Relaxed crystal structures

CaSnF6 (Fm-3m), relaxed in HSE06:
{"group": "Fm-3m", "cell": {"a": 8.448}, "sites": [["Ca", "4a", 0, 0, 0], ["Sn", "4b", 0.5, 0.5, 0.5], ["F", "24e", 0.2673, 0, 0]]}

MgTiF6 (Fm-3m), relaxed in HSE06:
{"group": "Fm-3m", "cell": {"a": 7.696}, "sites": [["Mg", "4a", 0, 0, 0], ["Ti", "4b", 0.5, 0.5, 0.5], ["F", "24e", 0.2581, 0, 0]]}

ScAlF6 (Fm-3m), relaxed in HSE06:
{"group": "Fm-3m", "cell": {"a": 7.635}, "sites": [["Sc", "4a", 0, 0, 0], ["Al", "4b", 0.5, 0.5, 0.5], ["F", "24e", 0.2636, 0, 0]]}

LuAlF6 (Fm-3m), relaxed in HSE06:
{"group": "Fm-3m", "cell": {"a": 7.884}, "sites": [["Lu", "4a", 0, 0, 0], ["Al", "4b", 0.5, 0.5, 0.5], ["F", "24e", 0.271, 0, 0]]}

BaTiF6 (R-3m), relaxed in HSE06:
{"group": "R-3m", "cell": {"a": 7.454, "c": 7.284}, "sites": [["Ti", "3a", 0, 0, 0], ["Ba", "3b", 0, 0, 0.5], ["F", "18h", 0.1152, -0.1152, 0.1543]]}

LuScF6 (I-4m2), relaxed in HSE06:
{"group": "I-4m2", "cell": {"a": 8.091, "c": 4.183}, "sites": [["Lu", "2a", 0, 0, 0], ["Sc", "2c", 0, 0.5, 0.25], ["F", "2b", 0, 0, 0.5], ["F", "2d", 0, 0.5, 0.75], ["F", "8i", 0.257, 0, 0.8597]]}
